Relaxed surfaces of Ho3ONSe2 (C2/m)

Miller indices refer to the conventional cell with roughly a = 15.5 Å, b = 3.9 Å, c = 9.7 Å, beta = 97.9°. A slab's termination, or an adsorbate's site, needn't be the most stable one. Unless it was free, the lattice is the bulk crystal's, which may come from another functional.

A (20-1) slab (12 Ho, 4 N, 4 O and 8 Se atoms), relaxed in r2SCAN:
28
Lattice="3.8653 0 0 1.9326 11.4386 0 0 0 27.4176" pbc="T T F"
O 3.865 5.413 7.777
Ho 1.933 6.353 8.308
Se 3.865 8.672 8.714
Se 1.933 1.347 8.797
Ho 3.865 3.725 9.135
Ho 1.933 10.725 9.158
N 1.933 4.784 9.809
N 1.933 10.925 11.271
Se 3.865 2.882 11.946
Ho 1.933 4.946 11.943
Ho 1.933 0.53 11.964
Se 3.865 6.951 12.408
Ho 1.933 9.199 12.635
O 3.865 10.144 13.291
O 1.933 1.294 14.127
Ho 3.865 2.24 14.782
Se 1.933 4.487 15.01
Ho 3.865 6.493 15.474
Se 1.933 8.556 15.472
Ho 3.865 10.908 15.454
N 3.865 0.514 16.147
N 3.865 6.655 17.609
Ho 3.865 0.714 18.259
Ho 1.933 7.713 18.283
Se 3.865 10.091 18.62
Se 1.933 2.767 18.703
Ho 3.865 5.086 19.11
O 1.933 6.026 19.64

A (001) slab (12 Ho, 4 N, 4 O and 8 Se atoms), relaxed in r2SCAN with the first 16 atoms held:
28
Lattice="3.8653 0 0 -1.9326 7.7006 0 0 0 35.0105" pbc="T T F"
Ho 1.933 1.72 12.189
Ho 0 5.981 13.272
O 1.933 0.395 14.038
Se 0 3.098 14.157
N 1.933 5.983 14.54
Ho 0 0.387 15.186
Ho 1.933 4.268 15.83
Se 1.933 1.346 17.22
Se 0 4.95 17.791
Ho 0 2.028 19.18
Ho 1.933 5.909 19.825
N 0 0.313 20.47
Se 1.933 3.198 20.854
O 0 5.901 20.972
Ho 1.933 0.316 21.739
Ho 0 4.576 22.822
Se 1.933 1.119 8.354
Ho 0 2.906 9.468
Ho 1.933 7.403 10.23
Se 1.933 4.54 10.774
N 0 1.667 11.126
O 0 7.248 11.413
O 0 6.749 23.597
N 1.933 4.629 23.884
Se 0 1.756 24.237
Ho 1.933 6.594 24.78
Ho 1.933 3.39 25.543
Se 0 5.177 26.657

A (30-1) slab (30 Ho, 10 N, 10 O and 20 Se atoms), relaxed in r2SCAN:
70
Lattice="3.8653 0 0 0 30.7567 0 0 0 29.735" pbc="T T F"
Se 0 11.148 7.687
O 0 3.784 7.847
Ho 1.933 4.861 8.127
Se 0 7.104 8.134
Ho 1.933 9.269 8.164
Ho 0 2.535 9.574
Se 1.933 0.166 9.787
N 1.933 3.73 10
N 1.933 9.903 10.253
O 1.933 23.552 10.302
Ho 0 10.991 10.516
Se 1.933 26.91 10.531
Ho 0 24.599 10.603
Ho 0 29.013 10.583
Ho 1.933 4.368 12.028
Ho 1.933 8.598 11.968
Ho 1.933 22.241 12.011
Se 0 6.422 12.196
O 0 12.564 12.214
O 0 9.719 12.379
Se 0 19.803 12.361
N 0 23.407 12.426
Se 0 2.38 12.516
N 0 29.681 12.598
Ho 1.933 13.599 12.821
Se 0 15.833 12.874
Ho 1.933 0.105 13.043
Ho 1.933 17.905 13.129
Ho 0 11.029 14.142
Ho 0 28.333 14.33
N 1.933 12.273 14.525
Ho 0 24.056 14.478
Se 1.933 26.098 14.535
Se 1.933 8.76 14.833
O 1.933 29.404 14.752
Se 1.933 21.997 14.902
O 1.933 1.353 14.983
Se 1.933 4.659 15.2
N 1.933 18.484 15.21
Ho 0 6.7 15.257
Ho 0 2.424 15.405
Ho 0 19.728 15.593
Ho 1.933 12.852 16.606
Ho 1.933 30.652 16.691
Se 0 14.923 16.861
Ho 1.933 17.157 16.914
N 0 1.076 17.137
Se 0 28.377 17.219
N 0 7.349 17.309
Se 0 10.953 17.374
O 0 21.037 17.356
O 0 18.192 17.521
Se 0 24.335 17.539
Ho 1.933 8.516 17.724
Ho 1.933 26.389 17.707
Ho 1.933 22.158 17.767
Ho 0 6.157 19.132
Ho 0 1.744 19.152
Se 1.933 3.846 19.204
Ho 0 19.766 19.219
O 1.933 7.205 19.433
N 1.933 20.853 19.482
N 1.933 27.027 19.735
Se 1.933 30.591 19.948
Ho 0 28.221 20.161
Ho 1.933 21.487 21.571
Se 0 23.652 21.601
Ho 1.933 25.896 21.608
O 0 26.973 21.888
Se 0 19.608 22.048

A (112) slab (24 Ho, 8 N, 8 O and 16 Se atoms), relaxed in r2SCAN:
56
Lattice="7.9394 0 0 0.5196 12.3557 0 0 0 25.8411" pbc="T T F"
O 0.155 0.201 7.916
N 7.278 4.026 8.224
Se 5.375 11.772 8.237
Se 6.668 8 8.268
Se 3.906 3.048 8.399
Ho 5.681 5.362 8.428
Ho 8.056 10.549 8.5
Ho 6.813 1.864 8.649
Se 2.835 6.805 8.682
Ho 2.118 0.446 8.772
Ho 3.972 9.434 8.779
Ho 1.305 4.19 9.004
N 2.223 10.628 9.264
O 0.901 2.115 9.659
O 7.592 10.266 10.601
N 6.245 1.656 10.862
Ho 4.569 2.929 11.215
Se 5.709 5.54 11.207
Ho 7.148 8.143 11.221
Se 4.525 9.371 11.448
Ho 2.906 7.032 11.505
Ho 1.718 10.469 11.493
Ho 6.294 11.869 11.53
Se 2.985 0.622 11.571
Ho 0.318 1.835 11.766
Se 1.75 4.462 11.786
N 1.25 8.302 12.049
O 8.351 12.12 12.431
O 6.685 7.834 13.41
N 5.847 11.652 13.792
Se 4.827 3.136 14.055
Ho 6.26 5.763 14.075
Ho 3.671 0.566 14.336
Se 3.592 6.976 14.27
Ho 0.803 8.085 14.311
Ho 5.379 9.485 14.348
Se 2.571 10.583 14.393
Se 0.868 2.058 14.634
Ho 2.008 4.67 14.626
Ho 7.888 11.811 14.621
N 0.332 5.943 14.979
O 7.445 9.688 15.24
O 5.677 5.483 16.183
N 4.873 9.326 16.577
Ho 5.272 3.409 16.837
Ho 4.459 7.152 17.069
Ho 3.124 10.52 17.062
Se 3.742 0.794 17.159
Ho 7.703 5.734 17.192
Ho 6.98 9.405 17.341
Ho 0.896 2.236 17.413
Se 2.671 4.55 17.442
N 7.238 3.572 17.617
Se 1.721 8.182 17.604
Se 8.368 11.954 17.573
O 6.422 7.397 17.925
